Relaxed surfaces of MnZr3Se7 (P-3)

Miller indices refer to the conventional cell with roughly a = 10.0 Å, c = 6.2 Å. A slab's termination, or an adsorbate's site, needn't be the most stable one. Unless it was free, the lattice is the bulk crystal's, which may come from another functional.

A (0001) slab (8 Mn, 56 Se and 24 Zr atoms), relaxed in r2SCAN+rVV10:
88
Lattice="10.0158 0 0 0 17.3479 0 0 0 27.3798" pbc="T T F"
Mn 0.002 0.009 8.016
Se 2.206 0.427 8.97
Se 8.543 1.685 8.996
Se 1.41 4.09 9.044
Se 7.882 5.367 9.03
Se 4.294 6.558 8.963
Se 0.747 7.846 8.99
Se 7.202 9.093 8.963
Se 3.564 10.35 8.951
Se 0.013 11.595 9.005
Se 6.438 12.811 9.023
Se 2.832 14.079 9.033
Se 9.269 15.241 8.977
Se 4.996 2.858 9.054
Se 5.734 16.516 9.078
Mn 5.019 8.667 10.404
Zr 5.697 5.002 10.54
Zr 2.199 6.22 10.529
Zr 8.572 7.491 10.54
Zr 1.483 9.918 10.514
Zr 7.874 11.088 10.534
Zr 4.286 12.317 10.514
Zr 2.857 2.514 10.637
Zr 0.719 13.59 10.629
Zr 7.117 14.85 10.645
Zr 3.575 16.056 10.633
Zr 6.406 1.245 10.654
Zr 9.309 3.788 10.661
Mn 9.985 0.002 10.764
Se 0.025 5.819 12.137
Se 6.453 7.018 12.135
Se 2.86 8.266 12.13
Se 9.311 9.51 12.126
Se 5.729 10.753 12.132
Se 2.162 11.953 12.141
Se 8.595 13.219 12.143
Se 4.247 0.817 12.17
Se 0.713 2.072 12.2
Se 7.156 3.292 12.154
Se 3.59 4.569 12.155
Se 4.986 14.423 12.159
Se 1.428 15.685 12.195
Se 7.843 16.919 12.217
Mn 5.016 8.677 13.577
Mn 10.008 17.345 13.802
Se 2.148 0.408 15.249
Se 8.571 1.656 15.244
Se 4.983 2.855 15.243
Se 1.418 4.105 15.224
Se 7.868 5.382 15.225
Se 4.295 6.602 15.18
Se 0.761 7.857 15.21
Se 7.181 9.103 15.163
Se 3.58 10.337 15.185
Se 0.022 11.599 15.221
Se 6.428 12.803 15.236
Se 2.846 14.069 15.238
Se 9.295 15.269 15.248
Se 5.712 16.512 15.254
Mn 5.039 8.672 16.616
Zr 5.714 4.886 16.719
Zr 2.151 6.16 16.743
Zr 8.618 7.429 16.726
Zr 1.433 9.965 16.747
Zr 7.906 11.172 16.735
Zr 6.451 1.183 16.839
Zr 9.327 3.672 16.84
Zr 4.289 12.431 16.751
Zr 7.149 14.934 16.846
Zr 2.809 2.454 16.851
Zr 0.722 13.705 16.865
Zr 3.525 16.104 16.866
Mn 10.005 0.007 16.976
Se 3.598 4.584 18.335
Se 0.012 5.816 18.326
Se 9.29 9.506 18.302
Se 2.176 11.943 18.347
Se 4.261 0.828 18.39
Se 0.714 2.115 18.416
Se 7.141 3.307 18.35
Se 6.481 6.989 18.384
Se 2.802 8.247 18.41
Se 5.754 10.781 18.402
Se 8.585 13.211 18.357
Se 4.995 14.427 18.375
Se 1.444 15.672 18.429
Se 7.822 16.929 18.417
Mn 5.006 8.665 19.364

A (11-22) slab (8 Mn, 56 Se and 24 Zr atoms), relaxed in r2SCAN+rVV10:
88
Lattice="11.7742 0 0 0 17.3479 0 0 0 27.0443" pbc="T T F"
Se 11.731 12.934 7.602
Se 10.564 16.681 7.904
Se 10.061 2.926 8.302
Se 9.464 6.515 8.614
Zr 0.606 15.084 8.665
Se 2.398 17.018 8.715
Se 8.838 10.303 8.92
Zr 0.222 1.379 9.128
Se 8.176 14.008 9.332
Se 1.734 3.376 9.489
Se 7.337 0.427 9.648
Zr 11.463 5.011 9.554
Mn 10.703 8.597 9.697
Zr 10.434 12.203 9.827
Mn 4.635 17.275 9.898
Se 1.08 7.111 10.018
Se 6.849 4.124 10.091
Zr 9.339 16.092 10.314
Se 6.307 7.874 10.449
Se 0.508 10.612 10.497
Zr 8.82 2.489 10.674
Se 5.707 11.557 10.847
Zr 8.326 6.252 10.967
Se 11.536 14.543 10.971
Se 5.005 15.181 11.208
Zr 7.822 9.946 11.337
Se 10.889 0.853 11.363
Se 4.366 1.71 11.62
Se 10.302 4.519 11.771
Zr 7.175 13.574 11.78
Se 3.843 5.416 12.025
Se 9.724 8.224 12.115
Mn 0.66 8.613 12.074
Mn 6.445 17.341 12.217
Se 9.233 11.975 12.321
Se 3.282 9.098 12.387
Zr 5.89 3.77 12.586
Se 2.613 12.756 12.81
Se 8.518 15.707 12.762
Zr 5.333 7.471 12.933
Se 7.904 2.054 13.133
Se 2.01 16.501 13.173
Zr 4.727 11.159 13.314
Se 7.342 5.78 13.488
Se 1.415 2.894 13.556
Zr 4.029 14.863 13.73
Se 0.852 6.62 13.911
Se 6.746 9.521 13.872
Zr 3.424 1.203 14.111
Se 6.143 13.266 14.234
Se 0.239 10.314 14.282
Zr 2.866 4.904 14.458
Se 11.297 14.046 14.724
Se 5.474 16.924 14.657
Mn 2.311 8.681 14.828
Se 10.807 0.45 14.929
Mn 8.097 0.061 14.971
Se 4.913 3.258 15.019
Se 10.229 4.155 15.273
Zr 1.582 12.448 15.264
Se 4.391 6.964 15.424
Se 9.642 7.821 15.682
Zr 0.934 16.076 15.707
Se 3.752 10.841 15.836
Zr 0.431 2.422 16.078
Se 8.994 11.479 16.073
Se 3.05 14.464 16.197
Zr 11.711 6.185 16.371
Se 8.249 15.41 16.548
Se 2.449 0.8 16.596
Zr 11.191 9.93 16.73
Se 7.677 1.563 17.026
Se 1.908 4.55 16.954
Mn 4.122 8.747 17.146
Zr 10.097 13.819 17.218
Mn 9.828 0.077 17.347
Se 1.42 8.247 17.396
Zr 9.067 3.663 17.49
Se 7.022 5.298 17.555
Se 0.581 12.014 17.712
Zr 8.535 7.295 17.916
Se 11.693 15.719 18.124
Se 6.359 9.004 18.329
Se 11.067 2.159 18.43
Zr 8.151 10.938 18.379
Se 10.469 5.748 18.742
Se 9.967 9.341 19.141
Se 8.799 13.088 19.442

A (12-30) slab (8 Mn, 56 Se and 24 Zr atoms), relaxed in r2SCAN+rVV10:
88
Lattice="6.1899 0 0 0 26.4993 0 0 0 27.0482" pbc="T T F"
Se 5.201 22.715 7.146
Se 4.952 3.813 7.219
Se 5.06 15.116 7.166
Se 4.822 0.011 7.34
Se 4.886 18.926 7.331
Se 4.587 7.675 7.526
Se 4.582 11.253 7.526
Zr 5.914 1.909 8.694
Zr 5.833 5.723 8.667
Zr 5.845 13.191 8.653
Zr 5.945 17.023 8.682
Zr 5.979 20.81 8.686
Zr 5.962 24.644 8.682
Mn 3.17 9.453 8.78
Mn 6.015 9.457 8.783
Se 1.486 0.03 9.624
Se 1.451 3.824 9.637
Se 1.481 7.556 9.597
Se 1.486 11.368 9.603
Se 1.531 18.909 9.594
Se 1.451 15.11 9.656
Se 1.511 22.709 9.706
Se 4.495 16.967 10.797
Se 4.518 20.88 10.805
Se 4.571 24.628 10.85
Se 4.565 1.91 10.884
Se 4.545 5.679 10.887
Se 4.533 13.225 10.864
Se 4.546 9.454 10.98
Mn 3.001 18.922 11.795
Mn 6.146 18.921 11.816
Zr 0.069 0.021 11.908
Zr 0.082 3.803 11.873
Zr 0.049 7.579 11.899
Zr 0.032 11.337 11.869
Zr 0.054 15.132 11.86
Zr 0.064 22.731 11.867
Se 1.579 9.463 12.949
Se 1.605 1.901 13.006
Se 1.576 5.678 13.003
Se 1.555 13.245 12.969
Se 1.528 17.048 12.965
Se 1.546 20.808 12.982
Se 1.57 24.629 12.997
Se 4.614 15.143 14.045
Se 4.585 18.92 14.043
Se 4.643 0.013 14.067
Se 4.662 3.773 14.084
Se 4.635 7.576 14.079
Se 4.611 11.358 14.099
Se 4.62 22.691 14.052
Zr 6.141 13.242 15.149
Zr 6.121 20.8 15.14
Mn 0.044 1.9 15.233
Zr 6.136 5.689 15.188
Zr 6.158 9.484 15.179
Zr 6.108 17.018 15.175
Zr 6.126 24.59 15.181
Mn 3.189 1.899 15.253
Se 1.644 11.367 16.068
Se 1.657 7.596 16.184
Se 1.645 15.141 16.161
Se 1.625 18.911 16.165
Se 1.618 22.692 16.199
Se 1.671 26.44 16.243
Se 1.695 3.854 16.251
Se 4.679 24.612 17.343
Se 4.739 5.71 17.392
Se 4.704 9.453 17.445
Se 4.739 16.997 17.412
Se 4.704 20.791 17.424
Se 4.659 1.912 17.455
Se 4.709 13.265 17.451
Mn 0.175 11.364 18.265
Mn 3.02 11.368 18.268
Zr 0.211 0.011 18.362
Zr 0.245 3.798 18.366
Zr 0.345 7.63 18.395
Zr 0.357 15.098 18.381
Zr 0.275 18.912 18.355
Zr 0.228 22.677 18.366
Se 1.608 9.568 19.523
Se 1.603 13.146 19.522
Se 1.304 1.895 19.718
Se 1.367 20.81 19.708
Se 1.238 17.008 19.829
Se 1.13 5.705 19.883
Se 0.989 24.605 19.903

A (12-32) slab (10 Mn, 70 Se and 30 Zr atoms), relaxed in r2SCAN+rVV10:
110
Lattice="11.7742 0 0 5.2659 20.2941 0 0 0 24.825" pbc="T T F"
Se 8.668 0.077 7.472
Se 11.152 3.149 7.498
Se 9.278 14.418 7.487
Se 6.517 16.788 7.51
Se 11.604 17.48 7.508
Se 1.674 6.019 7.567
Se 4.054 8.911 7.566
Se 13.125 11.231 7.64
Se 6.621 11.639 7.555
Se 3.956 14.087 7.836
Se 8.801 19.758 7.801
Mn 8.599 2.672 8.033
Se 10.645 8.31 7.991
Zr 9.003 17.213 8.048
Zr 6.526 14.296 8.068
Zr 11.323 20.226 8.145
Se 5.959 2.494 8.157
Se 8.225 5.292 8.157
Zr 10.757 5.717 8.231
Zr 13.18 8.572 8.191
Zr 3.989 11.545 8.15
Mn 11.205 12.797 8.185
Se 2.513 2.933 9.731
Se 4.849 5.825 9.719
Se 14.685 17.353 9.724
Se 5.343 20.281 9.683
Se 7.252 8.643 9.796
Se 9.726 11.495 9.809
Se 12.281 14.45 9.784
Zr 11.588 2.625 10.022
Mn 6.905 4.052 9.992
Zr 14.471 20.053 10.005
Zr 12.086 17.097 10.085
Zr 2.238 5.526 10.154
Zr 4.63 8.414 10.173
Zr 7.111 11.257 10.188
Mn 9.545 14.24 10.15
Se 8.991 2.35 10.623
Se 4.403 11.14 10.633
Se 6.85 13.986 10.591
Se 9.353 16.917 10.571
Se 11.815 19.77 10.615
Se 11.336 5.277 10.68
Se 13.716 8.21 10.672
Se 5.541 2.798 12.012
Se 7.908 5.7 12.022
Se 5.906 17.3 12.008
Se 8.354 20.198 12.022
Se 10.296 8.615 12.097
Se 12.725 11.528 12.081
Se 15.217 14.404 12.099
Zr 5.688 19.989 12.334
Zr 2.862 2.608 12.357
Mn 5.266 5.465 12.413
Mn 7.899 15.612 12.413
Zr 15.027 17.076 12.36
Zr 7.669 8.321 12.468
Zr 10.109 11.234 12.491
Zr 12.545 14.147 12.465
Se 12.01 2.315 12.728
Se 12.355 16.819 12.726
Se 14.847 19.696 12.744
Se 2.623 5.23 12.803
Se 4.991 8.131 12.813
Se 7.444 11.025 12.803
Se 9.891 13.923 12.817
Se 10.97 5.653 14.146
Se 8.59 2.719 14.153
Se 13.315 8.58 14.202
Se 3.982 11.454 14.21
Se 8.948 17.238 14.234
Se 11.395 20.084 14.192
Se 6.445 14.307 14.255
Zr 8.686 19.967 14.637
Zr 5.902 2.515 14.652
Zr 8.294 5.403 14.671
Zr 3.712 14.127 14.74
Mn 6.252 16.984 14.675
Mn 3.627 6.877 14.833
Zr 10.718 8.305 14.803
Zr 13.101 11.17 14.82
Se 3.28 2.287 15.029
Se 15.291 16.774 15.041
Se 6.072 19.729 15.016
Se 5.683 5.104 15.106
Se 8.019 7.997 15.095
Se 10.454 10.942 15.142
Se 12.886 13.87 15.101
Zr 9.126 2.357 16.634
Zr 11.549 5.212 16.594
Mn 16.367 18.426 16.64
Se 2.306 5.638 16.668
Se 4.573 8.435 16.668
Zr 4.475 10.998 16.68
Zr 11.809 19.679 16.675
Se 11.66 2.619 16.834
Mn 13.706 8.258 16.792
Zr 6.795 14.01 16.777
Zr 9.271 16.928 16.757
Se 6.997 11.465 17.024
Se 11.841 17.137 16.989
Se 14.447 19.992 17.185
Se 6.478 2.019 17.259
Se 8.858 4.91 17.258
Se 11.154 7.78 17.327
Se 4.194 13.744 17.317
Se 9.28 14.435 17.315
Se 6.519 16.806 17.338
Se 9.176 19.584 17.27
Se 13.638 10.852 17.353

A (11-20) slab (6 Mn, 42 Se and 18 Zr atoms), relaxed in r2SCAN+rVV10:
66
Lattice="6.1899 0 0 0 17.3479 0 0 0 30.7127" pbc="T T F"
Se 5.109 16.964 7.176
Se 4.759 3.384 7.99
Zr 0.033 15.109 8.516
Se 1.213 12.863 8.566
Se 4.559 7.123 8.913
Zr 5.869 1.326 9.032
Se 4.492 10.577 9.585
Zr 5.752 4.991 9.735
Se 1.551 16.718 9.747
Se 1.377 2.966 10.293
Se 4.569 14.527 10.351
Mn 3.134 8.568 10.514
Mn 5.983 8.613 10.508
Zr 6.057 12.222 10.726
Se 1.435 6.579 10.966
Se 4.521 0.847 11.166
Se 1.503 10.288 11.671
Se 4.482 4.557 11.91
Zr 0.007 16.105 11.91
Se 1.493 14.012 12.405
Zr 6.171 2.522 12.548
Se 4.518 8.21 12.672
Se 4.622 11.949 13.123
Se 1.576 0.457 13.216
Zr 0.029 6.223 13.264
Zr 6.17 9.938 13.872
Se 4.572 15.663 13.921
Se 1.545 4.119 13.959
Zr 0.007 13.576 14.539
Se 1.559 7.861 14.613
Se 4.617 2.079 14.681
Se 1.563 11.56 15.304
Mn 0 0 15.356
Mn 3.095 0 15.356
Se 4.627 5.788 15.408
Se 1.573 15.268 16.031
Se 4.631 9.487 16.1
Zr 6.183 3.772 16.173
Se 1.618 1.685 16.792
Zr 0.02 7.41 16.841
Se 4.645 13.229 16.754
Zr 6.161 11.125 17.449
Se 4.614 16.891 17.497
Se 1.568 5.399 17.589
Se 1.672 9.138 18.04
Zr 0.019 14.825 18.164
Se 4.697 3.336 18.307
Zr 6.183 1.242 18.803
Se 1.708 12.791 18.803
Se 4.687 7.06 19.042
Se 1.669 16.501 19.547
Se 4.755 10.769 19.746
Zr 0.133 5.126 19.986
Mn 0.207 8.735 20.205
Mn 3.056 8.78 20.199
Se 1.621 2.821 20.361
Se 4.813 14.382 20.419
Se 4.639 0.63 20.965
Zr 0.438 12.357 20.977
Se 1.698 6.771 21.127
Zr 0.321 16.022 21.68
Se 1.631 10.225 21.8
Se 4.977 4.485 22.147
Zr 6.157 2.239 22.196
Se 1.43 13.964 22.723
Se 1.08 0.384 23.537

A (0001) slab (4 Mn, 28 Se and 12 Zr atoms, net moment 0.7 μB), relaxed in r2SCAN+rVV10 with the first 22 atoms held:
44
Lattice="10.0158 0 0 -5.0079 8.6739 0 0 0 25.8694" pbc="T T F"
Mn 0 0 10.595
Zr 6.443 1.24 10.593
Zr 2.86 2.474 10.593
Zr -0.712 3.714 10.597
Zr 5.72 4.96 10.593
Zr 2.148 6.2 10.597
Zr -1.435 7.434 10.597
Se 4.273 0.828 12.154
Se 0.718 2.079 12.179
Se 7.162 3.287 12.154
Se 3.588 4.559 12.154
Se 0 5.783 12.156
Se -3.567 7.012 12.179
Se 2.848 8.257 12.179
Mn 0 0 13.69
Se 2.159 0.417 15.2
Se 8.575 1.662 15.2
Se 5.008 2.891 15.224
Se 1.42 4.115 15.225
Se -2.154 5.387 15.225
Se 4.289 6.595 15.2
Se 0.734 7.846 15.225
Mn 0 0 7.907
Se 2.202 0.423 8.887
Se 8.548 1.696 8.887
Se 4.273 6.555 8.887
Se 5.008 2.891 9.024
Se 1.421 4.115 9.021
Se -2.155 5.386 9.021
Se 0.734 7.847 9.021
Mn 0 0 16.845
Zr 6.428 1.213 16.81
Zr 2.845 2.5 16.81
Zr -0.667 3.691 16.818
Zr 5.751 4.96 16.81
Zr 2.145 6.251 16.818
Zr -1.478 7.406 16.818
Se 4.27 0.823 18.343
Se 0.712 2.037 18.33
Se 7.168 3.287 18.343
Se 3.585 4.564 18.343
Se -3.6 7.039 18.33
Se 2.888 8.272 18.33
Se 0 5.783 18.357

A (10-10) slab (4 Mn, 28 Se and 12 Zr atoms), relaxed in r2SCAN+rVV10 with the first 21 atoms held:
44
Lattice="6.1899 0 0 0 10.0158 0 0 0 31.9373" pbc="T T F"
Se 1.559 6.428 12.032
Se 4.63 8.596 12.476
Zr 0.002 0.712 12.877
Se 1.559 2.854 13.304
Se 4.629 5.008 13.7
Zr 6.188 7.155 14.117
Se 1.585 9.297 14.512
Se 4.605 1.441 14.929
Zr 6.188 3.573 15.351
Se 1.559 5.742 15.763
Se 4.605 7.856 16.174
Mn 0 0 16.591
Mn 3.095 0 16.591
Se 1.585 2.159 17.008
Se 4.63 4.273 17.419
Zr 0.002 6.443 17.831
Se 1.585 8.575 18.253
Se 4.605 0.718 18.67
Zr 0.002 2.86 19.065
Se 1.561 5.008 19.482
Se 4.63 7.162 19.878
Se 4.607 3.211 7.413
Se 1.438 6.868 8.099
Mn 3.012 4.928 8.438
Mn 6.103 4.935 8.409
Se 4.685 9.313 8.57
Zr 5.695 1.542 9.224
Se 1.469 3.347 9.645
Se 4.538 5.833 10.211
Zr 0.027 7.954 10.151
Se 1.414 0.116 10.666
Se 4.478 2.207 11.34
Zr 0.034 4.358 11.72
Zr 6.156 9.255 20.199
Se 1.65 1.381 20.622
Se 4.703 3.503 21.255
Zr 0.026 5.636 21.746
Se 1.6 7.911 21.93
Se 4.613 0.107 22.254
Zr 0.323 2.113 22.705
Se 1.597 4.237 23.232
Zr 6.136 8.7 23.686
Se 4.848 6.537 23.832
Se 1.051 0.709 24.789

A (12-31) slab (8 Mn, 56 Se and 24 Zr atoms, net moment 0.4 μB), relaxed in r2SCAN+rVV10 with the first 44 atoms held:
88
Lattice="11.7742 0 0 2.2483 15.7645 0 0 0 25.388" pbc="T T F"
Mn 4.881 6.595 10.397
Se 9.542 0.174 11.626
Se 6.501 2.443 11.598
Se 3.476 4.694 11.634
Se 12.213 6.925 11.606
Se 9.178 9.201 11.614
Se 6.116 11.466 11.617
Se 3.069 13.691 11.61
Zr 3.861 2.042 11.845
Zr 0.82 4.29 11.841
Zr 9.546 6.541 11.847
Mn 6.508 8.794 11.846
Zr 3.47 11.046 11.845
Zr 9.155 15.545 11.847
Zr 12.197 13.297 11.851
Se 1.226 1.648 12.065
Se 9.948 3.896 12.081
Se 6.901 6.121 12.075
Se 3.838 8.387 12.077
Se 12.578 10.662 12.086
Se 9.541 12.893 12.058
Se 6.515 15.144 12.094
Mn 8.135 10.992 13.294
Se 7.121 0.098 14.514
Se 4.075 2.324 14.508
Se 1.022 4.571 14.523
Se 9.755 6.84 14.495
Se 6.73 9.091 14.531
Se 3.693 11.322 14.503
Se 12.432 13.597 14.512
Zr 1.428 1.93 14.748
Zr 10.161 4.178 14.744
Zr 7.115 6.439 14.742
Zr 4.074 8.687 14.738
Zr 12.801 10.938 14.744
Mn 9.762 13.19 14.743
Zr 6.724 15.442 14.742
Se 10.546 1.525 14.955
Se 7.521 3.776 14.991
Se 4.481 6.045 14.963
Se 1.428 8.293 14.978
Se 10.155 10.518 14.972
Se 7.092 12.783 14.974
Se 4.058 15.059 14.983
Se 0.038 0.047 8.101
Se 5.315 13.524 8.142
Se 11.418 9.066 8.154
Se 8.828 2.373 8.267
Se 8.419 11.365 8.326
Se 5.758 4.754 8.599
Se 2.853 6.897 8.63
Se 3.709 1.675 9.111
Zr 6.381 2.326 9.054
Se 12.3 4.031 9.108
Mn 3.227 4.367 9.06
Zr 12.1 6.772 9.055
Se 6.294 8.499 9.097
Zr 8.988 8.957 9.072
Zr 5.982 11.185 9.065
Se 12.013 13.051 9.143
Zr 2.933 13.383 9.07
Zr 11.55 15.735 9.084
Se 9.351 6.282 9.208
Se 3.255 10.731 9.205
Se 8.948 15.302 9.161
Mn 1.255 1.694 9.486
Mn 11.405 15.437 16.423
Se 1.613 2.231 17.409
Se 10.377 4.439 17.438
Se 7.338 6.723 17.388
Se 4.288 8.963 17.42
Se 13.03 11.264 17.351
Se 6.953 15.754 17.361
Mn 10.846 1.935 17.526
Zr 7.711 4.015 17.519
Zr 4.642 6.246 17.535
Zr 1.614 8.517 17.541
Zr 10.327 10.805 17.531
Zr 7.28 13.042 17.53
Se 9.976 13.507 17.513
Zr 4.233 15.323 17.516
Se 8.437 1.555 18.109
Se 13.449 15.275 18.085
Se 7.86 10.642 18.229
Se 2.177 6.116 18.275
Se 5.296 3.901 18.421
Se 11.004 8.536 18.541
Se 4.877 13.026 18.495

A (01-11) slab (6 Mn, 42 Se and 18 Zr atoms, net moment 1 μB), relaxed in r2SCAN+rVV10 with the first 34 atoms held:
66
Lattice="10.0158 0 0 -5.0079 10.6561 0 0 0 31.4876" pbc="T T F"
Se 4.273 6.959 11.836
Zr 2.86 9.206 12.151
Se 6.428 0.79 12.465
Se -2.159 5.931 12.539
Zr -3.573 8.202 12.867
Se 5.008 10.451 13.177
Se 1.441 4.918 13.261
Mn 0 7.191 13.586
Se -1.441 9.464 13.911
Se 5.008 3.931 13.995
Zr 3.573 6.181 14.305
Se 2.159 8.451 14.633
Se 8.596 2.936 14.707
Zr 7.155 5.176 15.021
Se 5.742 7.423 15.336
Se 2.154 1.9 15.446
Zr 0.712 4.169 15.745
Se 5.726 0.902 16.127
Se -0.718 6.42 16.083
Mn 0 8.989 16.105
Zr 4.296 3.153 16.465
Se 2.854 5.421 16.765
Se 4.273 10.555 16.874
Zr 7.868 2.146 17.189
Se 6.428 4.386 17.504
Se -2.159 9.527 17.577
Zr 1.435 1.141 17.906
Se 0 3.391 18.215
Se 1.441 8.514 18.3
Mn 5.008 0.131 18.625
Se 3.567 2.404 18.949
Se 5.008 7.527 19.034
Zr 3.573 9.776 19.343
Se 7.167 1.391 19.672
Se 8.092 2.521 7.576
Se 1.552 1.284 8.266
Mn 0.038 3.14 8.778
Se 4.88 0.517 8.978
Se 1.767 4.819 9.243
Zr 3.407 2.713 9.623
Se 3.502 10.043 9.684
Zr 7.054 1.863 9.82
Se 5.582 3.964 10.122
Se -2.844 8.94 10.423
Zr 0.644 0.471 10.661
Mn 0.125 5.257 11.122
Se 0.696 7.935 11.087
Se -0.792 2.793 11.166
Zr -0.637 10.231 11.423
Se 2.779 1.781 11.893
Se -1.382 6.594 19.637
Zr -2.933 8.816 20.029
Se 0.713 0.383 20.412
Se 2.077 5.592 20.413
Zr 0.711 7.999 20.756
Mn 5.088 2.007 20.881
Se -0.746 10.188 21.194
Se 5.739 4.4 21.331
Zr 4.272 6.659 21.627
Se 2.902 9.017 21.844
Zr -2.101 5.699 21.913
Se -0.728 3.54 22.483
Se -3.539 7.859 22.542
Zr 1.26 5.113 22.769
Se -0.156 7.156 23.218
Se 3.436 5.657 23.921

A (11-21) slab (6 Mn, 42 Se and 18 Zr atoms, net moment 0.4 μB), relaxed in r2SCAN+rVV10 with the first 25 atoms held:
66
Lattice="11.7742 0 0 -1.0059 11.7311 0 0 0 26.9561" pbc="T T F"
Se 3.247 10.28 11.393
Mn 2.633 2.868 11.531
Se 1.013 7.188 11.67
Zr 3.653 7.638 11.81
Se 6.288 8.074 11.926
Se 4.038 5.016 12.26
Zr 6.694 5.459 12.361
Se 9.34 5.9 12.496
Se 7.075 2.847 12.784
Zr 9.742 3.278 12.923
Se 0.613 3.742 13.04
Se 10.11 0.644 13.354
Mn 1.006 1.096 13.478
Se 3.676 1.547 13.602
Se 0.393 10.181 13.916
Zr 3.038 10.644 14.033
Se 5.705 11.076 14.172
Se 3.44 8.023 14.46
Zr 6.086 8.464 14.595
Se 8.742 8.907 14.696
Se 6.492 5.849 15.03
Zr 9.127 6.285 15.146
Se -0.007 6.734 15.287
Mn 10.147 11.054 15.425
Se 9.533 3.643 15.563
Se 7.324 1.79 7.451
Se 7.46 8.757 7.75
Zr 7.261 11.274 8.134
Se 9.771 11.609 8.113
Se 10.492 6.382 8.438
Se 0.791 9.375 8.601
Zr 9.915 8.866 8.675
Se 3.831 7.17 9.13
Zr 1.18 6.705 9.19
Se 1.842 4.182 9.302
Mn 4.261 4.721 9.69
Se 6.803 5.123 9.695
Se 4.556 2.23 9.91
Zr 7.144 2.514 9.977
Se 9.948 2.923 10.284
Se 6.751 11.573 10.603
Zr 10.424 0.397 10.771
Se 1.278 0.726 10.806
Se 9.741 9.369 11.194
Zr 0.632 9.854 11.24
Zr 0.351 4.069 15.666
Se 3.038 4.571 15.746
Se 0.74 1.478 16.175
Zr 3.346 1.791 16.168
Se 6.051 2.396 16.309
Se 2.873 11.038 16.682
Zr 5.706 11.503 16.909
Se 9.223 0.093 16.975
Se 5.823 8.848 17.328
Mn 8.519 9.225 17.264
Mn 6.561 6.48 17.499
Se -0.751 9.741 17.643
Zr -0.132 7.265 17.762
Se 8.992 6.596 17.908
Zr 2.78 5.03 18.229
Se 0.215 4.554 18.362
Se 2.345 7.539 18.452
Zr 5.585 2.675 18.768
Se 3.075 2.348 18.867
Se 5.338 5.248 19.286
Se 6.501 0.479 19.491

A (13-40) slab (10 Mn, 70 Se and 30 Zr atoms), relaxed in r2SCAN+rVV10 with the first 45 atoms held:
110
Lattice="6.1899 0 0 0 36.1125 0 0 0 28.528" pbc="T T F"
Zr 6.188 1.194 11.858
Se 4.605 24.021 11.968
Se 1.585 10.703 12.096
Zr 0.002 33.529 12.206
Se 4.605 20.227 12.311
Se 1.561 6.945 12.433
Zr 6.188 29.763 12.552
Se 4.63 16.45 12.659
Se 1.559 3.168 12.759
Zr 6.188 25.989 12.889
Se 4.605 12.699 13.02
Se 1.559 35.505 13.135
Mn 0 22.223 13.235
Mn 3.095 22.223 13.235
Se 4.63 8.941 13.335
Se 1.585 31.748 13.45
Zr 0.002 18.457 13.581
Se 4.63 5.166 13.711
Se 1.559 27.996 13.811
Zr 0.002 14.683 13.918
Se 4.629 1.389 14.037
Se 1.585 24.219 14.159
Zr 6.188 10.917 14.264
Se 4.605 33.744 14.374
Se 1.585 20.425 14.502
Zr 0.002 7.139 14.612
Se 4.605 29.95 14.717
Se 1.561 16.667 14.839
Zr 6.188 3.373 14.958
Se 4.63 26.173 15.065
Se 1.559 12.891 15.165
Zr 6.188 35.712 15.295
Se 4.605 22.421 15.425
Se 1.559 9.115 15.541
Mn 0 31.946 15.641
Mn 3.095 31.946 15.641
Se 4.63 18.664 15.741
Se 1.585 5.358 15.856
Zr 0.002 28.18 15.986
Se 4.63 14.888 16.117
Se 1.559 1.606 16.217
Zr 0.002 24.405 16.324
Se 4.629 11.112 16.443
Se 1.585 33.942 16.564
Zr 6.188 20.639 16.669
Se 4.603 1.097 7.482
Se 4.643 33.128 7.636
Se 4.757 29.301 8
Se 5.265 25.525 8.154
Se 5.08 21.795 8.643
Mn 6.116 2.554 8.83
Zr 5.654 35.125 8.832
Mn 3.018 2.508 8.897
Se 5.203 18.019 8.85
Se 1.474 4.482 9.016
Zr 5.757 31.344 9.19
Se 4.683 14.217 9.529
Zr 5.94 27.591 9.523
Se 1.451 0.671 9.654
Se 4.738 10.616 9.843
Zr 6.095 23.788 9.875
Se 1.285 33.327 9.886
Se 4.86 6.798 10.067
Zr 6.091 20.028 10.223
Se 1.402 29.611 10.273
Zr 5.991 16.218 10.491
Se 4.56 3.025 10.811
Se 1.52 25.834 10.755
Mn 3.241 12.513 10.886
Mn 6.139 12.524 10.94
Se 1.631 22.019 11.015
Se 4.448 35.307 11.064
Zr 5.993 8.816 11.191
Zr 0.109 5.08 11.3
Se 1.529 18.24 11.409
Se 4.476 31.544 11.408
Se 1.574 14.474 11.657
Se 4.528 27.773 11.68
Se 4.611 7.367 16.874
Se 1.648 30.132 16.898
Se 4.615 3.565 17.239
Zr 6.18 16.74 17.189
Se 1.657 26.404 17.207
Zr 0.128 13.046 17.307
Se 4.658 35.925 17.428
Se 1.644 22.656 17.568
Zr 0.177 9.267 17.699
Se 4.578 32.148 17.871
Mn 0.06 5.542 17.951
Mn 2.954 5.567 17.994
Se 1.586 18.917 17.98
Se 4.685 28.368 18.131
Se 1.487 14.993 18.297
Zr 0.19 1.861 18.379
Se 4.723 24.639 18.595
Zr 0.093 34.144 18.655
Se 4.598 21.019 18.791
Se 1.476 7.464 19.024
Se 0.984 11.32 19.021
Zr 0.15 30.398 18.984
Se 1.521 3.84 19.342
Zr 0.242 26.617 19.351
Se 4.815 17.156 19.453
Zr 0.261 22.906 19.739
Zr 6.104 19.277 19.864
Se 0.866 0.051 20.072
Se 1.195 32.392 20.186
Se 0.971 28.665 20.712
Se 1.378 24.875 20.897
Se 0.962 21.025 21.42
